Relaxed structures from a DFT study of the reaction Ru(cyclo[CH2CHCHCHCHCH])* → Ru* + cyclo[CH2CHCHCHCHCH]* on Ru(0001) precovered with 9.8 O per nm²

They can include metastable forms and reference structures, such as a clean host or a free molecule. Learned potentials proposed many of the starting structures, and made any amorphous part.

A slab (O10Ru64), relaxed in rev-vdW-DF2 with the first 32 atoms held:
74
Lattice="10.8425 0 0 -5.4212 9.3898 0 0 0 25" pbc="T T F"
Ru 0 1.565 6
Ru 2.711 1.565 6
Ru 5.421 1.565 6
Ru 8.132 1.565 6
Ru -1.355 3.912 6
Ru 1.355 3.912 6
Ru 4.066 3.912 6
Ru 6.777 3.912 6
Ru -2.711 6.26 6
Ru 0 6.26 6
Ru 2.711 6.26 6
Ru 5.421 6.26 6
Ru -4.066 8.607 6
Ru -1.355 8.607 6
Ru 1.355 8.607 6
Ru 4.066 8.607 6
Ru 1.355 0.783 8.138
Ru 4.066 0.783 8.138
Ru 6.777 0.783 8.138
Ru 9.487 0.783 8.138
Ru 0 3.13 8.138
Ru 2.711 3.13 8.138
Ru 5.421 3.13 8.138
Ru 8.132 3.13 8.138
Ru -1.355 5.477 8.138
Ru 1.355 5.477 8.138
Ru 4.066 5.477 8.138
Ru 6.777 5.477 8.138
Ru -2.711 7.825 8.138
Ru 0 7.825 8.138
Ru 2.711 7.825 8.138
Ru 5.421 7.825 8.138
Ru 2.699 6.244 10.247
Ru 5.415 6.248 10.245
Ru 2.711 1.548 10.272
Ru 0.02 1.576 10.26
Ru 5.411 1.57 10.255
Ru 8.13 1.561 10.257
Ru -1.351 3.908 10.291
Ru 1.345 3.935 10.256
Ru 4.064 3.922 10.287
Ru 6.768 3.916 10.267
Ru 0.017 6.242 10.258
Ru -2.716 6.262 10.263
Ru -4.059 8.618 10.293
Ru -1.363 8.628 10.265
Ru 1.354 8.609 10.258
Ru 4.069 8.609 10.297
Ru 5.439 3.118 12.314
Ru 8.098 3.163 12.315
Ru 4.147 0.809 12.431
Ru 6.838 0.764 12.359
Ru 9.383 0.759 12.428
Ru -0.044 3.141 12.416
Ru 2.75 3.144 12.414
Ru -1.37 5.431 12.412
Ru 6.772 5.401 12.42
Ru 4.074 5.467 12.402
Ru 5.438 7.827 12.431
Ru -0.011 7.854 12.401
Ru 2.704 7.939 12.428
Ru 1.33 0.766 12.508
Ru 1.353 5.483 12.463
Ru -2.714 7.84 12.533
O 5.416 6.188 13.643
O -0.02 6.274 13.638
O 2.749 6.332 13.621
O -0.143 1.595 13.651
O 2.824 1.625 13.655
O 1.363 3.889 13.653
O -2.714 6.12 13.669
O -4.138 8.596 13.735
O -1.239 8.675 13.697
O 8.054 0.05 13.804
